Relaxed structures: amorphous SiO2/HfO2 with an oxide layer of 75% Ba and 25% Sm

Each slab has the added oxide between SiO2 below and HfO2 above. Learned potentials melted, quenched and relaxed it. DFT then relaxed only its middle, for up to 12 steps.

A slab (Ba6Hf24O105Si24Sm2), relaxed in r2SCAN:
161
Lattice="10.5 0 0 0 10.5 0 0 0 30" pbc="T T F"
O 8.34 2.939 5.302
O 9.342 5.638 5.542
O 2.795 9.296 5.732
O 4.373 0.968 5.89
O 0.444 3.66 5.9
O 0.24 7.899 5.866
Si 9.357 4.074 5.988
O 2.63 5.498 6.007
O 7.881 7.636 6.263
O 5.598 9.187 6.312
O 5.832 3.13 6.431
Si 9.432 7.019 6.409
Si 4.148 9.952 6.438
O 2.979 3.093 6.507
Si 1.805 4.212 6.632
O 5.072 6.774 6.6
Si 1.552 8.604 6.605
Si 4.413 2.364 6.739
Si 7.42 2.819 6.71
Si 6.339 7.835 6.877
Si 3.541 6.37 7.055
O 8.438 3.956 7.386
O 2.469 7.542 7.47
O 0.802 9.751 7.469
O 7.462 1.465 7.644
O 9.897 6.681 7.949
O 3.784 10.035 8.03
O 1.189 4.68 8.089
O 4.423 2.023 8.327
O 3.766 5.393 8.33
O 6.7 7.83 8.454
Si 0.62 0.262 8.708
O 9.77 1.144 8.694
O 1.883 1.278 8.708
Si 3.447 0.871 8.892
Si 0.252 5.694 8.95
Si 8.202 1.289 9.098
O 6.039 4.15 9.281
O 7.773 10.209 9.525
Si 4.6 4.883 9.577
O 9.447 5.072 9.714
Si 7.168 8.678 9.787
O 0.67 9.898 10.071
O 7.887 2.424 10.202
O 1.064 6.36 10.197
O 3.795 0.654 10.432
O 3.735 3.843 10.499
O 4.99 6.155 10.499
O 8.136 7.531 10.479
Si 6.9 3.681 10.579
Si 8.729 6.018 10.834
O 5.921 8.973 10.786
O 7.572 4.949 11.315
O 5.91 3.032 11.718
Si 0.557 9.864 11.7
O 2.832 6.977 11.826
Si 4.293 6.395 11.935
Si 1.069 6.701 11.894
Si 3.367 0.633 11.972
Si 4.347 3.486 11.983
O 9.752 6.301 12.023
O 0.776 8.332 12.185
O 1.828 0.289 12.269
O 9.692 10.396 12.297
Si 5.612 9.054 12.386
O 3.588 2.169 12.581
O 4.289 10.008 12.68
O 4.318 4.93 12.752
O 5.183 7.491 12.792
Ba 8.034 1.496 13.318
O 1.222 5.934 13.331
O 6.806 9.602 13.26
Ba 8.88 8.173 13.802
Ba 3.023 7.193 14.678
O 10.212 1.902 15.077
O 7.345 3.958 15.114
Ba 10.377 4.527 15.057
O 5.208 2.046 15.198
Ba 2.521 1.603 15.273
Si 6.499 2.757 15.845
O 2.366 4.034 15.824
O 9.535 9.627 15.814
O 7.534 1.464 16.058
O 2.736 9.518 16.122
O 7.151 7.976 16.175
O 4.738 5.876 16.391
O 9.383 6.505 16.445
Hf 9.42 0.933 16.567
Ba 5.583 9.992 16.66
Sm 6.97 5.694 16.808
O 1.969 6.673 17.096
Hf 3.164 5.029 17.247
O 6.223 3.411 17.32
Hf 8.817 8.338 17.267
Hf 2.106 8.683 17.752
O 0.339 1.181 17.938
O 0.169 8.301 18.233
O 8.302 10.189 18.236
O 9.271 4.163 18.304
O 3.872 8.069 18.448
Sm 0.108 5.972 18.543
O 4.996 1.086 18.702
O 1.659 4.301 18.68
O 7.904 7.009 18.66
O 4.221 4.236 18.9
Hf 5.863 2.968 19.242
O 2.253 10.071 19.381
Hf 0.678 0.866 19.805
O 7.535 1.998 19.923
O 6.966 4.623 19.877
Hf 8.77 3.789 20.12
Hf 3.812 0.649 20.223
Hf 8.112 10.497 20.237
O 2.239 2.046 20.284
Hf 2.799 4.056 20.252
Hf 3.852 7.496 20.321
O 2.436 6.091 20.38
Hf 7.474 6.84 20.534
O 7.209 8.831 20.515
O 9.982 9.906 20.629
O 9.428 5.79 20.656
O 5.357 6.344 20.719
O 10.083 2.326 20.767
O 4.668 2.494 20.85
O 4.542 9.388 20.85
O 3.438 0.64 22.429
O 8.688 0.639 22.419
O 3.438 4.138 22.428
O 8.689 4.138 22.418
O 3.439 7.637 22.43
O 8.69 7.638 22.418
O 0.715 0.633 22.62
O 5.963 0.634 22.624
O 0.716 4.135 22.619
O 5.963 4.134 22.624
O 0.717 7.635 22.617
O 5.964 7.633 22.622
Hf 4.85 2.384 22.916
Hf 10.103 2.384 22.904
Hf 4.85 5.883 22.915
Hf 10.102 5.884 22.903
Hf 4.852 9.383 22.914
Hf 10.103 9.384 22.903
Hf 2.186 0.633 24.011
Hf 7.44 0.632 24.006
Hf 2.185 4.133 24.011
Hf 7.44 4.133 24.005
Hf 2.185 7.633 24.011
Hf 7.439 7.633 24.005
O 1.039 2.384 24.431
O 3.48 2.387 24.388
O 6.293 2.383 24.437
O 8.733 2.386 24.376
O 1.038 5.885 24.433
O 3.48 5.884 24.387
O 6.292 5.883 24.436
O 8.732 5.886 24.374
O 1.038 9.383 24.433
O 3.48 9.386 24.385
O 6.292 9.383 24.436
O 8.732 9.385 24.373

A slab (Ba6Hf24O105Si24Sm2), relaxed in r2SCAN:
161
Lattice="10.5 0 0 0 10.5 0 0 0 30" pbc="T T F"
O 6.88 1.986 5.445
O 9.453 3.037 5.435
O 0.9 5.006 5.539
O 8.8 5.603 5.659
O 7.811 8.13 5.68
O 8.746 0.333 5.818
O 3.539 5.602 5.836
O 6.226 5.941 5.939
Si 8.409 1.913 6.021
O 1.839 7.519 6.049
O 4.389 0.881 6.098
O 4.967 3.49 6.144
Si 9.922 4.499 6.055
Si 2.026 5.938 6.302
Si 7.684 6.596 6.282
O 2.057 10.131 6.35
Si 5.539 1.998 6.368
O 10.185 8.838 6.368
Si 8.664 9.329 6.428
Si 4.941 5.082 6.455
Si 1.22 8.806 6.792
Si 3.386 0.126 7.139
O 8.416 2.32 7.592
O 10.035 4.465 7.684
O 3.985 9.291 7.825
O 5.978 1.661 7.914
O 1.813 5.718 7.903
O 7.998 6.759 7.896
O 8.048 9.364 7.949
O 4.933 5.23 8.058
O 3.024 1.074 8.382
O 1.264 8.725 8.413
O 1.68 3.224 8.481
Si 0.859 4.606 8.598
O 5.887 7.891 8.607
Si 7.259 2.281 8.707
Si 7.469 8.053 8.748
Si 4.512 8.521 9.126
Si 2.839 2.46 9.236
O 3.637 7.137 9.305
O 3.913 3.656 9.428
Si 4.065 5.509 9.399
O 7.93 1.139 9.685
O 6.904 3.501 9.664
Si 0.775 9.005 9.902
O 9.952 9.952 9.935
O 0.604 4.976 10.11
O 8.007 7.861 10.261
O 4.822 9.362 10.437
Si 9.242 0.77 10.489
O 10.45 1.841 10.525
O 0.162 7.704 10.655
O 2.031 9.554 10.744
O 2.512 2.114 10.81
O 4.157 5.44 10.99
Ba 8.951 4.108 11.145
O 5.362 1.316 11.379
Sm 5.27 3.51 11.448
Si 9.191 7.648 11.367
Si 1.142 1.978 11.676
Si 5.066 10.312 11.714
O 8.688 0.774 12.055
O 9.213 6.339 12.26
Ba 1.604 5.883 12.442
Si 2.197 9.71 12.396
O 8.865 8.8 12.485
O 1.315 0.626 12.626
O 0.64 3.13 12.63
O 6.39 9.749 12.556
O 6.855 4.56 12.654
O 3.777 10.128 12.706
Si 7.958 10.079 12.896
O 1.708 8.465 13.2
O 5.126 3.3 14.042
Si 6.568 4.046 14.137
O 8.079 10.334 14.463
Ba 10.113 1.672 14.598
O 7.7 2.962 14.63
Ba 8.142 7.169 14.562
O 1.56 4.611 14.856
Ba 5.795 1.068 15.165
O 6.59 5.244 15.264
O 9.458 5.354 15.527
Si 0.438 4.779 15.987
Ba 3.715 4.595 16.29
O 10.485 3.275 16.681
Sm 8.077 4.011 16.761
O 5.902 2.869 16.933
O 1.015 5.926 17.034
O 2.148 3.882 18.396
O 7.259 5.122 18.515
O 6.878 0.818 18.616
O 1.627 0.948 18.625
O 4.372 0.876 18.705
O 9.635 1.025 18.658
O 6.896 8.054 18.715
O 9.644 8.115 18.679
O 1.642 8.188 18.666
O 4.683 4.576 18.815
O 9.824 4.554 18.772
Hf 0.418 6.473 18.833
O 4.427 7.985 18.76
Hf 5.609 2.525 18.852
Hf 0.508 2.753 18.917
Hf 0.455 9.811 19.126
Hf 5.708 9.714 19.21
Hf 5.765 6.348 19.255
O 7.184 2.883 20.066
Hf 3.077 4.391 20.143
O 1.921 6.134 20.131
Hf 2.96 1.016 20.239
Hf 8.289 1.069 20.166
Hf 8.381 4.621 20.22
Hf 3 7.985 20.204
Hf 8.301 8.049 20.243
O 1.787 2.719 20.544
O 4.364 2.694 20.617
O 9.639 2.767 20.634
O 9.659 6.351 20.631
O 1.856 9.779 20.581
O 7.129 9.789 20.594
O 4.352 6.291 20.734
O 7.113 6.33 20.703
O 4.373 9.745 20.709
O 9.642 9.799 20.677
O 8.476 4.518 22.348
O 8.474 8.021 22.348
O 3.228 1.025 22.355
O 8.477 1.022 22.352
O 3.226 4.522 22.356
O 3.226 8.023 22.355
O 0.507 1.021 22.547
O 0.506 4.524 22.543
O 5.755 4.525 22.549
O 0.506 8.022 22.548
O 5.757 1.027 22.55
O 5.756 8.026 22.555
Hf 4.641 2.775 22.839
Hf 9.892 2.772 22.829
Hf 4.644 6.275 22.84
Hf 9.893 6.271 22.83
Hf 4.644 9.776 22.838
Hf 9.894 9.772 22.831
Hf 1.979 1.022 23.939
Hf 7.231 1.024 23.938
Hf 1.977 4.522 23.939
Hf 7.231 4.522 23.936
Hf 1.98 8.021 23.94
Hf 7.234 8.023 23.939
O 3.277 2.772 24.315
O 8.529 2.773 24.308
O 3.278 6.274 24.314
O 8.529 6.27 24.305
O 3.277 9.772 24.311
O 8.53 9.768 24.307
O 0.834 2.775 24.355
O 6.086 2.776 24.363
O 0.835 6.272 24.36
O 6.088 6.273 24.366
O 0.835 9.773 24.361
O 6.088 9.779 24.365

A slab (Ba6Hf24O105Si24Sm2), relaxed in r2SCAN:
161
Lattice="10.5 0 0 0 10.5 0 0 0 30" pbc="T T F"
O 8.882 0.385 5.155
O 0.942 1.291 5.249
O 3.593 0.827 5.382
O 0.524 9.231 5.378
O 6.196 0.616 5.468
O 0.556 6.672 5.61
Si 10.387 0.167 5.735
O 7.774 2.646 5.948
O 2.601 3.229 5.891
Si 7.65 1.052 6.001
Si 2.325 1.642 5.991
O 9.667 4.363 6.107
O 2.803 8.039 6.114
Si 1.197 8.036 6.231
O 5.389 7.23 6.297
Si 4.857 0.524 6.366
O 7.023 5.058 6.371
Si 8.195 3.984 6.727
O 4.294 5.002 6.702
Si 0.125 5.529 6.676
Si 5.708 5.776 6.959
Si 4.173 8.086 6.975
Si 2.924 4.26 7.106
O 4.696 9.592 7.067
O 10.269 0.291 7.346
O 1.544 5.079 7.336
O 7.701 0.554 7.553
O 2.305 1.253 7.595
O 4.858 1.587 7.624
O 9.619 6.216 7.77
O 0.794 8.129 7.828
O 8.791 8.791 8.25
O 8.339 3.732 8.324
Si 8.999 10.402 8.256
Si 3.509 1.893 8.501
O 3.242 3.494 8.511
O 5.988 5.991 8.547
O 3.883 7.493 8.469
Si 9.894 7.629 8.506
Si 5.074 7.027 9.47
O 9.326 0.227 9.776
Si 9.031 3.562 9.766
O 3.563 1.373 10.006
O 10.342 2.639 10.038
O 9.989 7.359 10.115
O 5.879 8.284 10.056
O 8.04 2.465 10.514
O 9.065 4.936 10.593
O 4.461 6.167 10.687
Si 9.35 1.466 10.811
Si 9.135 6.457 11.213
O 7.577 6.858 11.276
Ba 6.203 4.186 11.379
Si 6.645 8.238 11.548
Ba 1.196 9.352 11.572
Si 3.648 1.64 11.653
O 3.363 3.264 11.904
O 7.451 9.523 11.903
O 5.257 1.567 12.007
O 9.771 0.993 12.235
Si 4.094 6.793 12.22
O 2.768 7.594 12.232
O 2.684 0.677 12.438
O 5.464 7.668 12.564
O 9.811 6.452 12.657
O 4.25 5.423 13.116
O 7.328 2.729 13.178
Si 3.57 3.924 13.427
Si 5.948 2.002 13.473
Ba 10.4 3.249 13.848
O 10.478 8.773 13.761
Sm 8.482 10.23 13.939
O 4.836 3.078 14.05
Si 9.623 7.416 14.089
O 8.11 7.951 14.182
O 2.314 3.92 14.347
O 6.088 0.644 14.351
O 9.919 0.9 15.172
O 10.083 6.536 15.34
Ba 1.927 9.832 15.405
Ba 5.831 7.337 15.524
Si 5.936 0.637 16.044
O 3.25 7.919 16.071
O 10.14 3.797 16.213
O 4.352 0.723 16.409
O 6.633 9.708 16.4
O 6.935 1.809 16.52
O 7.476 5.684 16.604
Hf 9.352 5.436 16.936
Sm 9.278 1.89 17.076
Ba 3.154 4.009 17.069
O 5.572 3.806 17.487
O 4.841 6.332 17.845
Hf 3.276 7.556 18.011
O 8.209 3.769 18.221
O 2.307 1.881 18.305
O 1.993 5.987 18.269
O 2.106 9.357 18.346
Hf 3.638 0.31 18.441
O 8.101 0.49 18.437
O 4.748 8.996 18.387
Hf 6.444 5.414 18.478
O 7.489 7.613 18.459
Hf 6.693 9.451 18.569
Hf 6.514 2.499 18.686
O 9.733 5.831 18.872
O 5.513 0.805 18.982
O 10.128 2.18 19.279
O 9.974 9.226 19.486
O 6.021 3.994 19.882
Hf 8.951 7.49 20.024
Hf 9.038 4.001 20.108
Hf 9.171 0.501 20.198
Hf 1.616 2.268 20.211
O 2.978 3.976 20.217
Hf 1.699 5.724 20.244
O 3.012 7.527 20.217
O 3.094 0.454 20.344
Hf 1.42 9.148 20.343
O 7.706 5.773 20.4
O 7.536 9.318 20.444
O 7.79 2.204 20.464
O 0.47 4.101 20.628
O 0.455 7.314 20.708
O 0.627 0.501 20.86
O 5.024 5.803 21.604
O 5.016 9.247 21.62
O 5.023 2.21 21.651
O 8.473 0.459 22.115
Hf 4.074 3.999 22.059
O 8.472 4.013 22.081
O 8.478 7.539 22.05
Hf 4.072 0.494 22.196
O 2.529 2.258 22.153
O 2.569 5.768 22.163
Hf 4.042 7.512 22.159
O 2.499 9.197 22.174
Hf 6.965 2.25 22.449
Hf 6.964 5.754 22.449
Hf 6.965 9.251 22.452
O 6.075 0.501 23.074
O 0.05 2.241 23.105
O 6.076 4.001 23.067
O 0.049 5.747 23.108
O 6.074 7.501 23.076
O 0.049 9.245 23.117
Hf 9.487 0.499 23.822
Hf 9.489 3.999 23.809
Hf 9.487 7.499 23.817
O 3.127 0.497 23.995
Hf 1.801 2.246 24.042
O 3.129 4.001 23.993
Hf 1.802 5.748 24.044
O 3.131 7.499 24.005
Hf 1.802 9.245 24.047
O 8.273 2.249 24.168
O 8.271 5.743 24.164
O 8.27 9.245 24.174
O 0.761 0.499 24.891
O 0.762 3.994 24.881
O 0.76 7.494 24.889

A slab (Ba6Hf24O105Si24Sm2), relaxed in r2SCAN:
161
Lattice="10.5 0 0 0 10.5 0 0 0 29" pbc="T T F"
O 8.595 2.858 5.048
O 0.786 3.398 5.224
O 10.207 0.818 5.312
O 5.875 2.416 5.369
O 2.65 5.409 5.386
O 3.262 2.797 5.522
Si 10.053 2.413 5.65
O 3.583 8.041 5.596
O 1.741 9.798 5.588
O 4.184 0.282 5.808
Si 7.246 3.088 5.949
Si 2.167 3.931 5.927
O 9.866 8.601 6.006
Si 4.482 1.883 6.053
Si 0.245 10.005 6.122
O 7.181 4.684 6.231
O 5.073 6.066 6.16
Si 3.532 6.531 6.2
O 7.477 7.368 6.197
Si 3.209 9.513 6.183
Si 6.567 6.095 6.734
Si 8.673 8.107 7.03
O 10.048 2.59 7.26
O 7.49 2.323 7.358
O 4.572 2.184 7.642
O 2.063 4.099 7.561
O 2.935 6.519 7.72
O 0.291 10.341 7.712
O 3.147 9.309 7.786
O 8.343 9.506 7.825
Si 8.811 2.454 8.28
O 8.938 7.068 8.299
O 6.499 6.269 8.355
Si 2.335 5.307 8.632
Si 9.527 10.202 8.722
O 8.889 3.786 9.136
O 9.129 1.189 9.206
Si 4.933 1.73 9.166
O 4.788 0.129 9.25
Si 3.54 9.61 9.323
Si 7.674 6.801 9.363
O 1.055 5.62 9.561
O 3.465 4.863 9.652
O 6.327 2.155 9.828
O 9.97 9.439 10.038
O 3.792 2.409 10.088
O 7.328 8.187 10.114
O 2.248 10.277 10.083
Ba 1.123 2.369 10.161
O 4.037 8.378 10.255
O 7.845 5.648 10.514
Si 8.584 4.207 10.668
Si 3.987 3.884 10.863
O 7.409 0.288 11.072
Si 0.519 5.79 11.11
O 10.076 7.072 11.085
O 10.054 4.485 11.312
Si 6.804 1.817 11.42
O 5.369 4.341 11.365
Si 10.058 8.631 11.45
Si 7.304 9.233 11.405
O 8.033 2.97 11.502
Si 2.002 10.213 11.755
O 2.728 3.66 11.892
Si 4.35 8.582 11.873
O 0.984 8.973 12.1
O 1.313 1.054 12.19
O 5.939 8.812 12.152
O 8.669 8.878 12.248
O 1.525 5.811 12.347
O 3.477 9.878 12.331
O 5.972 1.816 12.723
O 3.935 7.311 12.716
Ba 6.294 5.814 13.129
Si 2.14 4.477 13.203
O 1.008 3.72 13.993
O 3.349 4.965 14.138
Hf 3.189 7.028 14.606
Ba 0.478 1.288 14.804
O 7.947 7.004 14.958
O 10.162 9.392 15.036
O 7.111 4.624 15.181
O 6.887 9.983 15.199
O 1.402 6.794 15.39
O 2.982 8.886 15.351
Ba 6.681 2.062 15.543
O 4.926 6.801 15.514
Ba 9.87 5.108 15.625
Hf 8.335 8.738 15.716
O 9.159 2.451 16.114
Hf 1.073 8.67 16.339
Sm 5.018 9.339 16.404
Hf 6.567 6.013 16.455
Ba 3.338 3.566 16.861
O 1.371 0.111 17.084
O 6.91 8.183 17.105
O 9.693 8.009 17.179
O 4.796 0.897 17.265
O 5.657 4.396 17.461
O 0.535 3.808 17.656
Hf 9.383 2.442 18.069
O 1.456 7.865 18.139
O 4.747 7.924 18.218
O 7.491 1.298 18.301
O 7.512 6.082 18.287
O 9.797 0.594 18.746
O 2.885 5.146 18.823
O 2.855 2.068 18.957
Hf 1.416 0.549 19.06
O 8.328 3.723 19.06
Hf 6.54 7.775 19.099
Hf 4.511 0.914 19.235
Hf 10.149 7.827 19.161
Hf 6.497 4.333 19.264
Hf 1.276 4.277 19.43
O 8.33 8.793 19.407
O 3.107 9.958 19.39
Sm 3.115 7.386 19.53
Hf 8.038 0.241 19.783
O 0.481 2.44 19.944
O 5.634 2.56 19.948
O 0.397 6.045 19.917
O 6.009 9.792 19.88
O 5.687 6.098 20.012
O 0.526 9.372 20.03
O 4.243 0.766 21.594
O 9.494 0.772 21.588
O 4.24 4.27 21.592
O 9.488 4.272 21.589
O 4.242 7.77 21.595
O 9.491 7.763 21.591
O 1.519 0.765 21.79
O 6.771 0.766 21.781
O 1.517 4.266 21.794
O 6.767 4.266 21.782
O 1.519 7.76 21.793
O 6.769 7.767 21.783
Hf 0.405 2.515 22.076
Hf 5.653 2.515 22.073
Hf 0.403 6.013 22.081
Hf 5.653 6.016 22.072
Hf 0.406 9.513 22.075
Hf 5.652 9.517 22.076
Hf 2.99 0.763 23.179
Hf 8.24 0.766 23.171
Hf 2.991 4.264 23.18
Hf 8.237 4.265 23.173
Hf 2.99 7.762 23.182
Hf 8.238 7.765 23.174
O 4.284 2.515 23.545
O 9.531 2.518 23.544
O 4.287 6.016 23.548
O 9.532 9.519 23.542
O 1.842 2.514 23.606
O 7.09 2.516 23.599
O 1.844 6.013 23.612
O 7.091 6.016 23.597
O 9.532 6.015 23.553
O 1.842 9.512 23.605
O 4.284 9.518 23.551
O 7.092 9.516 23.599

A slab (Ba6Hf24O105Si24Sm2), relaxed in r2SCAN:
161
Lattice="10.5 0 0 0 10.5 0 0 0 30" pbc="T T F"
O 2.804 2.815 5.489
O 8.186 3.61 5.47
O 5.684 2.677 5.636
O 4.209 0.537 5.7
O 9.304 6.249 5.727
O 0.268 4.088 5.81
O 7.726 0.898 5.854
O 0.856 7.983 5.912
Si 4.201 2.12 6.062
Si 7.235 2.443 6.145
Si 9.264 4.665 6.144
O 6.186 9.282 6.133
O 3.549 8.567 6.22
O 8.827 8.846 6.153
Si 1.425 3.113 6.381
Si 9.853 7.605 6.463
Si 4.667 9.713 6.521
Si 7.643 9.903 6.546
O 0.707 1.694 6.775
Si 2.077 8.446 6.895
O 1.689 9.894 7.5
O 4.124 2.274 7.668
O 8.797 4.752 7.698
O 7.365 2.613 7.767
O 1.978 3.761 7.766
Si 0.971 0.713 8.057
O 2.145 7.383 8.128
O 10.065 7.369 8.089
O 4.688 10.034 8.109
O 7.71 10.076 8.156
Si 2.926 2.761 8.635
Si 7.881 3.848 8.685
O 10.11 0.345 8.82
O 1.993 1.491 9.065
Si 0.854 7.152 9.093
Si 8.556 0.085 9.401
Si 5.657 0.049 9.469
O 6.698 4.627 9.476
O 8.917 3.248 9.849
O 7.138 0.882 9.875
O 3.495 3.458 9.947
O 0.9 5.85 9.952
O 4.583 1.065 10.137
O 0.877 8.495 10.111
O 8.782 9.433 10.492
O 5.8 9.322 10.559
Si 4.271 2.401 10.933
Si 5.965 4.747 10.951
O 4.728 5.669 11.203
Si 9.464 3.079 11.375
O 5.552 3.198 11.438
O 0.495 2.475 11.459
O 8.838 6.885 11.515
Si 1.167 8.994 11.596
O 1.519 0.062 11.751
Ba 2.299 5.258 11.816
Si 8.836 8.468 11.769
O 3.143 2.108 12.057
O 7.059 5.078 12.127
Si 6.113 9.54 12.146
O 8.437 2.135 12.185
O 9.628 4.492 12.171
O 2.372 8.094 12.225
Si 1.579 1.591 12.321
Si 8.524 5.646 12.543
O 10.269 8.806 12.51
O 6.271 0.594 12.613
O 7.487 8.784 12.645
O 4.838 9.027 12.989
Si 7.365 1.632 13.345
Si 3.47 8.243 13.483
O 1.463 1.693 13.9
O 3.823 6.75 13.934
O 6.47 2.808 14.018
O 8.533 5.947 14.103
Sm 5.185 4.818 14.18
O 8.204 0.906 14.487
Ba 4.178 1.004 14.459
O 3.285 3.941 14.63
O 2.784 9.146 14.609
Ba 0.005 10.321 14.924
Ba 8.614 3.502 15.678
Ba 2.046 6.839 16.068
Ba 7.999 7.516 16.06
O 5.943 5.234 16.213
Sm 2.054 3.1 16.319
O 0.033 1.832 16.47
O 10.458 8.439 16.589
O 0.431 4.754 16.683
O 3.947 1.742 16.795
O 3.387 4.221 17.964
Hf 5.271 5.17 18.09
O 6.465 7.069 18.116
O 6.287 10.223 18.126
O 3.897 6.944 18.205
O 8.998 10.264 18.227
O 6.008 3.189 18.268
O 8.907 3.354 18.273
O 9.11 6.725 18.297
O 3.789 10.015 18.314
Hf 5.034 1.356 18.379
Hf 10.143 1.546 18.378
O 1.111 6.798 18.391
Hf 10.443 5.054 18.624
Hf 10.435 8.6 18.582
O 1.003 0.063 18.705
Hf 5.196 8.545 18.741
O 1.093 2.926 18.787
O 6.605 5.118 19.731
Hf 7.565 3.289 19.796
Hf 2.717 3.582 19.784
Hf 2.567 6.781 19.819
Hf 7.775 6.803 19.816
Hf 2.569 10.165 19.845
Hf 7.721 10.32 19.807
O 6.543 1.483 20.011
O 3.639 1.629 20.009
O 1.388 5.079 20.107
O 1.433 8.518 20.058
O 6.607 8.584 20.167
O 9.14 8.559 20.244
O 9.11 1.559 20.253
O 9.09 5.062 20.296
O 3.967 5.151 20.298
O 3.919 8.516 20.343
O 2.729 3.323 21.937
O 7.98 3.331 21.94
O 2.734 6.829 21.936
O 7.982 6.828 21.942
O 2.732 10.335 21.94
O 7.983 10.328 21.941
O 0.007 3.329 22.136
O 5.258 3.326 22.134
O 0.01 6.827 22.13
O 5.26 6.829 22.137
O 0.009 10.328 22.138
O 5.262 10.329 22.131
Hf 4.143 1.577 22.424
Hf 9.395 1.578 22.424
Hf 4.147 5.077 22.42
Hf 9.394 5.078 22.425
Hf 4.148 8.579 22.422
Hf 9.396 8.577 22.425
Hf 1.481 3.327 23.523
Hf 6.728 3.327 23.524
Hf 1.482 6.826 23.519
Hf 6.732 6.827 23.527
Hf 1.482 10.328 23.526
Hf 6.731 10.328 23.524
O 2.774 1.579 23.9
O 8.023 1.58 23.895
O 0.335 5.08 23.95
O 2.776 5.077 23.89
O 5.583 5.078 23.949
O 8.025 5.08 23.899
O 2.776 8.58 23.892
O 8.026 8.578 23.898
O 0.333 1.578 23.952
O 5.582 1.577 23.95
O 0.335 8.575 23.95
O 5.584 8.581 23.952

A slab (Ba6Hf24O105Si24Sm2), relaxed in r2SCAN:
161
Lattice="10.5 0 0 0 10.5 0 0 0 30" pbc="T T F"
O 7.322 1.73 5.455
O 6.641 9.567 5.535
O 9.236 10.458 5.564
O 7.495 7.1 5.721
O 0.609 8.67 5.68
O 7.77 4.581 5.773
O 1.306 0.767 5.923
Si 7.697 0.242 6.007
O 10.034 6.24 5.986
O 4.83 7.526 6.122
O 2.22 6.694 6.18
Si 0.179 10.134 6.218
Si 6.352 8.117 6.267
O 3.028 2.708 6.394
Si 7.357 3.101 6.361
Si 8.454 5.959 6.363
O 4.219 4.967 6.483
Si 0.727 7.261 6.481
Si 3.73 6.478 6.747
O 5.844 3.1 6.979
Si 1.938 1.7 7.096
Si 4.263 3.494 7.15
O 8.655 2.882 7.29
O 7.672 0.173 7.641
O 6.643 8.289 7.85
O 0.143 10.117 7.848
O 0.671 2.4 7.896
O 8.443 6.073 7.996
O 0.541 7.594 8.081
O 2.887 0.908 8.182
O 3.634 6.554 8.345
Si 9.725 2.888 8.477
O 3.903 3.24 8.742
Si 7.491 9.409 8.65
Si 0.024 8.908 8.929
O 10.012 4.357 9.112
O 8.912 8.902 9.205
Si 3.585 1.831 9.427
Si 9.131 5.703 9.455
Ba 3.928 9.013 9.515
O 1.861 4.832 9.56
O 9.318 1.907 9.708
Si 3.04 5.936 9.8
O 6.466 9.819 9.83
O 4.841 1 9.896
O 1.022 9.375 10.083
O 10.064 6.739 10.219
O 7.82 5.422 10.418
O 2.603 2.358 10.621
O 2.588 7.18 10.654
O 3.849 4.861 10.825
Si 6.282 0.645 10.932
Si 2.386 3.963 10.872
Si 9.207 1.379 11.241
O 7.939 0.391 11.348
O 6.388 2.292 11.303
Si 1.143 9.96 11.602
O 0.119 0.716 11.712
O 2.753 10.348 11.706
Si 7.588 5.742 11.996
O 5.395 0.06 12.185
O 1.67 4.289 12.243
Sm 0.704 6.519 12.166
O 6.357 6.818 12.241
O 8.855 2.589 12.314
Si 7.231 2.788 12.622
O 6.924 4.401 12.701
O 4.181 8.394 12.683
O 0.874 8.808 12.654
O 8.965 6.078 12.76
Si 4 10.027 12.78
Si 5.376 7.493 13.38
Ba 4.363 3.749 13.678
O 6.708 2.202 14.004
O 3.606 0.046 14.235
O 4.539 6.282 14.152
O 1.904 6.639 14.203
O 6.223 8.331 14.413
Sm 1.713 9.004 14.813
Ba 9.667 2.825 15.176
Si 3.178 6.386 15.178
Ba 8.253 6.851 15.211
O 10.102 8.538 15.191
O 0.596 0.643 15.467
Ba 6.188 10.427 15.781
O 3.233 4.989 15.982
O 3.259 7.775 16.035
O 8.411 4.621 16.382
Hf 9.882 9.938 16.514
O 8.488 1.019 16.612
O 7.993 8.765 16.905
Ba 2.682 1.287 17.097
O 1.324 9.379 17.354
O 1.687 3.394 17.884
O 4.431 3.175 17.984
O 4.243 9.758 17.968
O 1.793 6.424 18.052
Hf 2.904 8.146 18.127
O 9.724 2.969 18.169
Hf 3.085 4.779 18.203
O 4.338 6.573 18.177
O 9.666 6.553 18.201
Hf 8.569 4.744 18.289
Hf 8.402 1.479 18.599
O 9.412 10.019 18.564
Hf 8.317 8.039 18.703
O 7.19 6.202 18.782
O 6.513 0.88 18.92
O 7.303 3.281 19.028
O 1.511 1.158 19.463
Hf 5.442 2.864 19.614
Hf 0.665 3.053 19.651
Hf 0.584 6.454 19.719
Hf 5.505 6.661 19.742
O 6.654 8.518 19.682
Hf 5.245 10.016 19.685
O 1.64 8.326 19.793
Hf 0.508 10.001 19.819
O 1.843 4.766 19.978
O 4.628 4.75 20.106
O 9.744 4.758 20.14
O 4.198 8.243 20.195
O 4.332 1.264 20.252
O 9.56 1.332 20.273
O 9.632 8.175 20.278
O 0.301 3.007 21.873
O 5.549 3.012 21.866
O 0.303 6.513 21.872
O 5.551 6.509 21.864
O 0.302 10.009 21.876
O 5.551 10.009 21.866
O 3.02 3.01 22.058
O 8.275 3.011 22.066
O 3.025 6.511 22.066
O 8.273 6.513 22.061
O 3.024 10.013 22.059
O 8.277 10.01 22.066
Hf 4.14 1.262 22.345
Hf 4.138 4.76 22.348
Hf 4.14 8.262 22.346
Hf 9.392 1.261 22.358
Hf 9.388 4.763 22.351
Hf 9.392 8.26 22.357
Hf 1.554 3.009 23.456
Hf 6.801 3.01 23.452
Hf 1.554 6.51 23.456
Hf 6.801 6.51 23.451
Hf 1.558 10.01 23.457
Hf 6.804 10.009 23.452
O 0.26 1.262 23.834
O 5.508 1.263 23.819
O 0.256 4.764 23.824
O 5.504 4.761 23.823
O 0.262 8.259 23.831
O 5.508 8.261 23.82
O 2.704 1.26 23.875
O 7.949 1.26 23.879
O 2.698 4.756 23.876
O 7.946 4.763 23.875
O 2.704 8.263 23.875
O 7.95 8.258 23.879
